Relaxed structures: C2/m As2Te3(201) on Immm K2PtS2(011)

3 cells of As2Te3(201) on 7 of K2PtS2(011), with [010] along [01-1]; the film is strained by −1.9% and −3.2% in the plane and +3.0% along its normal. The learned potential PET-MAD placed the film on the substrate, for up to three pairs of terminations. DFT then relaxed up to 6 Å on each side of the interface, with the rest of the substrate held and the rest of the film rigid, and the same atoms of each slab alone.

The interface (48 As, 56 K, 28 Pt, 56 S and 72 Te atoms), relaxed in r2SCAN+rVV10:
260
Lattice="0 11.6803 0 -12.6355 -5.8401 0 0 0 57.6" pbc="T T F"
K -10.831 1.288 6.506
K -7.221 1.288 6.506
K -3.611 1.288 6.506
K -0.001 1.288 6.506
K -9.026 7.128 6.506
K -5.416 7.128 6.506
K -1.806 7.128 6.506
S -10.834 -1.982 6.872
S -7.224 -1.982 6.872
S -9.029 3.858 6.872
S -5.419 3.858 6.872
S -1.809 3.858 6.872
S -3.614 9.698 6.872
S -0.004 9.698 6.872
Pt -9.031 -1.1 8.117
Pt -5.42 -1.1 8.117
Pt -10.836 4.74 8.117
Pt -7.226 4.74 8.117
Pt -3.616 4.74 8.117
Pt -0.005 4.74 8.117
Pt -1.81 10.58 8.117
S -10.835 -0.167 9.341
S -7.224 -0.167 9.341
S -3.614 -0.167 9.341
S -9.029 5.673 9.341
S -5.419 5.673 9.341
S -1.809 5.673 9.341
S -0.004 11.513 9.341
K -10.831 -3.364 9.874
K -9.026 2.476 9.874
K -5.416 2.476 9.874
K -1.806 2.476 9.874
K -7.221 8.316 9.874
K -3.611 8.316 9.874
K -0.001 8.316 9.874
K -9.025 -0.407 11.994
K -5.415 -0.407 11.994
K -1.805 -0.407 11.994
K -10.83 5.433 11.994
K -7.22 5.433 11.994
K -3.61 5.433 11.994
K 0 5.433 11.994
S -9.025 -3.616 12.5
S -10.83 2.225 12.5
S -7.22 2.225 12.5
S -3.61 2.225 12.5
S 0 2.225 12.5
S -5.415 8.065 12.5
S -1.805 8.065 12.5
Pt -10.83 -2.688 13.723
Pt -7.22 -2.688 13.723
Pt -9.025 3.152 13.723
Pt -5.415 3.152 13.723
Pt -1.805 3.152 13.723
Pt -3.61 8.993 13.723
Pt 0 8.993 13.723
S -9.025 -1.76 14.947
S -5.415 -1.76 14.947
S -10.83 4.08 14.947
S -7.22 4.08 14.947
S -3.61 4.08 14.947
S 0 4.08 14.947
S -1.805 9.92 14.947
K -10.83 0.871 15.453
K -7.22 0.871 15.453
K -3.61 0.871 15.453
K 0 0.871 15.453
K -9.025 6.712 15.453
K -5.415 6.712 15.453
K -1.805 6.712 15.453
K -10.83 -1.983 17.617
K -7.22 -1.983 17.617
K -9.025 3.857 17.617
K -5.415 3.857 17.617
K -1.805 3.857 17.617
K -3.61 9.697 17.617
K 0 9.697 17.617
S -9.025 0.648 18.123
S -5.415 0.648 18.123
S -1.805 0.648 18.123
S -10.83 6.489 18.123
S -7.22 6.489 18.123
S -3.61 6.489 18.123
S 0 6.489 18.123
Pt -10.83 1.576 19.347
Pt -7.22 1.576 19.347
Pt -3.61 1.576 19.347
Pt 0 1.576 19.347
Pt -9.025 7.416 19.347
Pt -5.415 7.416 19.347
Pt -1.805 7.416 19.347
S -10.83 -3.336 20.57
S -7.22 -3.336 20.57
S -9.025 2.504 20.57
S -5.415 2.504 20.57
S -1.805 2.504 20.57
S -3.61 8.344 20.57
S 0 8.344 20.57
K -9.025 -0.705 21.076
K -5.415 -0.705 21.076
K -1.805 -0.705 21.076
K -10.83 5.135 21.076
K -7.22 5.135 21.076
K -3.61 5.135 21.076
K 0 5.135 21.076
K -12.634 -3.584 23.197
K -9.01 -3.547 23.191
K -7.191 2.221 23.213
K -10.849 2.274 23.177
K -1.819 8.1 23.234
K -3.614 2.219 23.255
K -5.416 8.093 23.271
S -9.018 4.949 23.626
S -10.819 -0.895 23.689
S -1.816 4.894 23.713
S -0.019 10.743 23.735
S -7.214 -0.961 23.789
S -3.606 -0.967 23.793
S -5.394 4.826 23.766
Pt -7.206 5.82 24.91
Pt -0.009 5.844 24.922
Pt -10.82 5.853 24.902
Pt -9.025 0.006 24.971
Pt -5.411 -0.049 25.029
Pt -1.801 -0.018 25.004
Pt -3.613 5.801 24.975
S -10.863 0.927 26.144
S -8.998 6.772 26.074
S -12.601 -4.933 26.178
S -5.427 6.688 26.221
S -1.806 6.716 26.185
S -7.214 0.847 26.26
S -3.609 0.839 26.284
K -8.943 3.404 26.258
K -10.888 -2.337 26.48
K -1.841 3.432 26.52
K -12.606 3.519 26.651
K -3.585 9.28 26.726
K -7.261 -2.348 26.829
K -5.431 3.48 26.822
Te -9.886 -0.215 29.177
Te -10.022 -4.191 29.278
Te -10.067 3.645 29.339
Te -0.835 -0.278 29.731
Te -0.822 7.488 29.74
Te -0.791 3.631 29.793
Te -4.329 1.685 30.445
Te -4.346 5.546 30.454
Te -4.361 9.449 30.473
As -7.802 -0.284 30.733
As -7.855 3.617 30.705
As -7.844 7.516 30.706
As -10.998 -2.215 31.046
As -11.092 1.656 31.114
As -11.111 5.584 31.14
As -1.565 9.459 31.583
As -1.573 1.681 31.661
As -1.562 5.565 31.682
As -4.822 -0.257 32.265
As -4.823 3.615 32.258
As -4.825 7.488 32.282
Te -8.44 5.566 32.445
Te -8.435 -2.234 32.473
Te -8.433 1.676 32.456
Te -11.821 -4.109 32.993
Te -11.823 -0.268 33.014
Te -11.842 3.605 32.983
Te -2.535 -0.285 33.55
Te -2.528 3.61 33.554
Te -2.55 7.51 33.577
Te -5.719 -2.225 35.019
Te -5.719 1.668 35.019
Te -5.719 5.561 35.019
Te -9.042 -4.146 35.67
Te -9.042 -0.252 35.67
Te -9.042 3.641 35.67
As -3.387 1.669 36.24
As -3.387 5.563 36.24
As -3.387 9.456 36.24
Te -12.544 -2.16 36.441
Te -12.544 1.733 36.441
Te -12.544 5.627 36.441
As -6.623 -0.25 36.971
As -6.623 3.643 36.971
As -6.623 7.536 36.971
As -9.745 -2.216 37.565
As -9.745 1.677 37.565
As -9.745 5.571 37.565
Te -3.821 -0.311 38.076
Te -3.821 3.583 38.076
Te -3.821 7.476 38.076
As -0.357 1.705 38.267
As -0.357 5.598 38.267
As -0.357 9.492 38.267
Te -7.334 -2.219 38.867
Te -7.334 1.675 38.867
Te -7.334 5.568 38.867
Te -10.676 -4.15 39.517
Te -10.676 -0.256 39.517
Te -10.676 3.637 39.517
Te -1.182 -0.279 40.873
Te -1.182 3.615 40.873
Te -1.182 7.508 40.873
Te -4.504 1.695 41.524
Te -4.504 5.588 41.524
Te -4.504 9.481 41.524
As -11.485 -2.224 42.094
As -11.485 1.669 42.094
As -11.485 5.563 42.094
Te -8.007 -0.213 42.295
Te -8.007 3.68 42.295
Te -8.007 7.573 42.295
As -2.085 1.696 42.825
As -2.085 5.59 42.825
As -2.085 9.483 42.825
As -5.207 -0.269 43.419
As -5.207 3.624 43.419
As -5.207 7.517 43.419
Te -11.918 -4.204 43.93
Te -11.918 -0.311 43.93
Te -11.918 3.583 43.93
As -8.455 -2.189 44.121
As -8.455 1.705 44.121
As -8.455 5.598 44.121
Te -2.796 -0.272 44.721
Te -2.796 3.622 44.721
Te -2.796 7.515 44.721
Te -6.138 -2.203 45.372
Te -6.138 1.69 45.372
Te -6.138 5.584 45.372
Te -9.294 -4.144 46.766
Te -9.294 -0.25 46.766
Te -9.294 3.643 46.766
Te -0.009 3.636 47.366
Te -0.009 7.53 47.366
Te -0.009 11.423 47.366
Te -3.535 1.687 48.03
Te -3.535 5.581 48.03
Te -3.535 9.474 48.03
As -7.002 -0.255 48.054
As -7.002 3.638 48.054
As -7.002 7.532 48.054
As -10.284 -2.2 48.687
As -10.284 1.693 48.687
As -10.284 5.586 48.687
As -0.768 1.69 49.294
As -0.768 5.583 49.294
As -0.768 9.477 49.294
As -4.01 -0.261 49.802
As -4.01 3.633 49.802
As -4.01 7.526 49.802
Te -7.407 -2.201 49.876
Te -7.407 1.692 49.876
Te -7.407 5.586 49.876
Te -11.018 -4.146 50.6
Te -11.018 -0.253 50.6
Te -11.018 3.641 50.6
Te -1.789 -0.261 51.166
Te -1.789 3.632 51.166
Te -1.789 7.526 51.166

The strained slab of C2/m As2Te3(201) alone (48 As and 72 Te atoms), relaxed in r2SCAN+rVV10:
120
Lattice="0 11.6803 0 -12.6355 -5.8401 0 0 0 35.84" pbc="T T F"
Te -10.014 -4.179 6.88
Te -10.014 -0.286 6.881
Te -10.014 3.607 6.88
Te -0.868 -0.293 7.498
Te -0.868 3.601 7.498
Te -0.868 7.494 7.498
As -7.857 -0.284 8.311
Te -4.358 1.652 8.315
As -7.858 3.609 8.311
Te -4.358 5.546 8.315
As -7.857 7.503 8.311
Te -4.358 9.44 8.315
As -11.072 -2.233 8.73
As -11.072 1.66 8.729
As -11.072 5.554 8.73
As -1.555 1.659 9.388
As -1.554 5.552 9.388
As -1.554 9.445 9.388
Te -8.432 -2.229 10.067
As -4.794 -0.291 10.124
Te -8.432 1.664 10.067
As -4.793 3.602 10.124
Te -8.432 5.557 10.068
As -4.793 7.495 10.124
Te -11.762 -4.178 10.659
Te -11.762 -0.285 10.659
Te -11.762 3.608 10.659
Te -2.472 -0.295 11.359
Te -2.471 3.599 11.359
Te -2.472 7.492 11.359
Te -5.7 -2.238 12.749
Te -5.7 1.656 12.749
Te -5.7 5.549 12.749
Te -9.023 -4.158 13.399
Te -9.023 -0.264 13.399
Te -9.023 3.629 13.399
As -3.368 1.657 13.969
As -3.368 5.551 13.969
As -3.368 9.444 13.969
Te -12.525 -2.172 14.171
Te -12.525 1.721 14.171
Te -12.525 5.614 14.171
As -6.604 -0.263 14.7
As -6.604 3.631 14.7
As -6.604 7.524 14.7
As -9.726 -2.228 15.294
As -9.726 1.665 15.294
As -9.726 5.558 15.294
Te -3.802 -0.323 15.806
Te -3.802 3.57 15.806
Te -3.802 7.464 15.806
As -0.338 1.692 15.996
As -0.338 5.586 15.996
As -0.338 9.479 15.996
Te -7.315 -2.231 16.597
Te -7.315 1.662 16.597
Te -7.315 5.556 16.597
Te -10.657 -4.162 17.247
Te -10.657 -0.269 17.247
Te -10.657 3.625 17.247
Te -1.163 -0.291 18.603
Te -1.163 3.603 18.603
Te -1.163 7.496 18.603
Te -4.485 1.682 19.253
Te -4.485 5.576 19.253
Te -4.485 9.469 19.253
As -11.466 -2.236 19.823
As -11.466 1.657 19.823
As -11.466 5.55 19.823
Te -7.988 -0.226 20.025
Te -7.988 3.668 20.025
Te -7.988 7.561 20.025
As -2.066 1.684 20.554
As -2.066 5.577 20.554
As -2.066 9.471 20.554
As -5.188 -0.282 21.148
As -5.188 3.612 21.148
As -5.188 7.505 21.148
Te -11.899 -4.216 21.66
Te -11.899 -0.323 21.66
Te -11.899 3.57 21.66
As -8.436 -2.201 21.85
As -8.436 1.692 21.85
As -8.436 5.586 21.85
Te -2.777 -0.284 22.451
Te -2.777 3.609 22.451
Te -2.777 7.503 22.451
Te -6.119 -2.215 23.101
Te -6.119 1.678 23.101
Te -6.119 5.572 23.101
Te -9.275 -4.156 24.496
Te -9.275 -0.262 24.496
Te -9.275 3.631 24.496
Te -12.625 -2.216 25.095
Te -12.625 1.677 25.095
Te -12.625 5.571 25.095
As -6.983 -0.267 25.784
Te -3.516 1.675 25.759
As -6.983 3.626 25.784
Te -3.516 5.568 25.759
As -6.983 7.52 25.784
Te -3.516 9.462 25.759
As -10.265 -2.213 26.416
As -10.265 1.681 26.416
As -10.265 5.574 26.416
As -0.749 1.677 27.024
As -0.749 5.571 27.024
As -0.749 9.464 27.024
As -3.991 -0.273 27.531
As -3.991 3.62 27.531
As -3.991 7.514 27.531
Te -7.388 -2.214 27.606
Te -7.388 1.68 27.606
Te -7.388 5.573 27.606
Te -10.999 -4.158 28.33
Te -10.999 -0.265 28.33
Te -10.999 3.629 28.33
Te -1.77 -0.274 28.896
Te -1.77 3.62 28.896
Te -1.77 7.513 28.896
